Relaxed surfaces of AgInS2O8 (C2/m)

Miller indices refer to the conventional cell with roughly a = 8.5 Å, b = 5.4 Å, c = 7.8 Å, beta = 94.7°. A slab's termination, or an adsorbate's site, needn't be the most stable one. Unless it was free, the lattice is the bulk crystal's, which may come from another functional.

A (001) slab (2 Ag, 2 In, 16 O and 4 S atoms), relaxed in r2SCAN with the first 9 atoms held:
24
Lattice="4.9013 0 0 1.9968 4.4761 0 0 0 28.4362" pbc="T T F"
O 4.348 1.38 12.469
O 3.032 3.409 12.469
S 4.432 2.876 12.563
O 5.017 3.256 13.825
Ag 0.013 0.008 14.612
O 1.907 1.237 15.398
S 2.492 1.617 16.66
O 3.892 1.084 16.754
O 2.576 3.113 16.754
Ag 0.038 0.024 7.37
O 1.992 1.292 7.864
S 2.498 1.621 9.194
O 3.89 1.075 9.328
O 2.567 3.115 9.328
O 1.699 1.103 10.311
In 6.889 4.47 10.976
O 5.149 3.341 11.334
O 1.74 1.129 17.825
In 0.006 0.004 18.4
O 5.158 3.347 18.676
O 4.369 1.413 19.865
S 4.468 2.9 19.936
O 3.071 3.414 19.865
O 5.125 3.326 21.132

A (10-1) slab (4 Ag, 4 In, 32 O and 8 S atoms), relaxed in r2SCAN:
48
Lattice="5.3359 0 0 0 11.0818 0 0 0 24.6927" pbc="T T F"
O 0 3.687 6.89
O 1.21 6.813 7.27
O 4.126 6.813 7.27
O 0 8.893 7.494
S 0 7.489 7.833
S 0 3.549 8.314
In 2.668 5.657 8.284
Ag 0 11.069 8.419
O 0 2.19 8.857
O 1.224 4.24 8.932
O 4.112 4.24 8.932
O 0 7.234 9.308
O 2.668 0.704 9.934
O 2.668 6.785 10.051
O 1.458 9.713 10.079
O 3.878 9.713 10.079
S 2.668 10.469 10.535
Ag 2.668 2.99 10.658
In 0 8.43 11.045
S 2.668 6.518 11.516
O 2.668 5.121 11.855
O 2.668 10.471 12.014
O 1.459 7.211 12.078
O 3.877 7.211 12.078
O 1.209 1.959 12.615
O 4.127 1.959 12.615
O 0 9.781 12.679
O 0 4.049 12.838
S 0 2.652 13.176
In 2.668 0.74 13.648
Ag 0 6.18 14.035
S 0 9.783 14.158
O 0 2.385 14.641
O 1.21 10.539 14.614
O 4.126 10.539 14.614
O 0 8.466 14.759
O 2.668 1.936 15.385
O 1.444 4.93 15.76
O 3.892 4.93 15.76
O 2.668 6.98 15.836
Ag 2.668 9.182 16.274
In 0 3.513 16.409
S 2.668 5.621 16.378
S 2.668 1.681 16.86
O 2.668 0.277 17.198
O 1.458 2.357 17.423
O 3.878 2.357 17.423
O 2.668 5.483 17.803
